Relaxed structures: bilayer Pd2TlSe3

The layers stand free in vacuum.

The bilayer (8 Pd, 12 Se and 4 Tl atoms), relaxed in r2SCAN+rVV10:
24
Lattice="7.3138 0 0 -3.6569 6.3339 0 0 0 25.92" pbc="T T F"
Tl 0 4.223 7.975
Se 1.86 1.074 8.728
Se 5.454 1.074 8.728
Se 3.657 4.186 8.728
Pd 0 0 10.034
Pd 3.657 0.013 10.06
Pd 1.84 3.161 10.06
Pd 5.474 3.161 10.06
Se 0 2.132 11.345
Se -1.811 5.268 11.345
Se 1.811 5.268 11.345
Tl 3.657 2.111 12.139
Tl 0 4.223 13.781
Se 1.846 1.066 14.575
Se 5.468 1.066 14.575
Se 3.657 4.202 14.575
Pd 0 0 15.886
Pd -1.817 3.173 15.86
Pd 1.817 3.173 15.86
Pd 0 6.321 15.86
Se 0 2.148 17.192
Se -1.797 5.26 17.192
Se 1.797 5.26 17.192
Tl 3.657 2.111 17.945

One layer alone (4 Pd, 6 Se and 2 Tl atoms), relaxed in r2SCAN+rVV10:
12
Lattice="7.3138 0 0 -3.6569 6.3339 0 0 0 25.92" pbc="T T F"
Tl 0 4.223 13.796
Se 1.853 1.07 14.566
Se 5.46 1.07 14.566
Se 3.657 4.194 14.566
Pd 0 0 15.873
Pd 3.657 0 15.874
Pd -1.828 3.167 15.874
Pd 1.828 3.167 15.874
Se 0 2.139 17.181
Se -1.804 5.264 17.181
Se 1.804 5.264 17.181
Tl 3.657 2.111 17.959
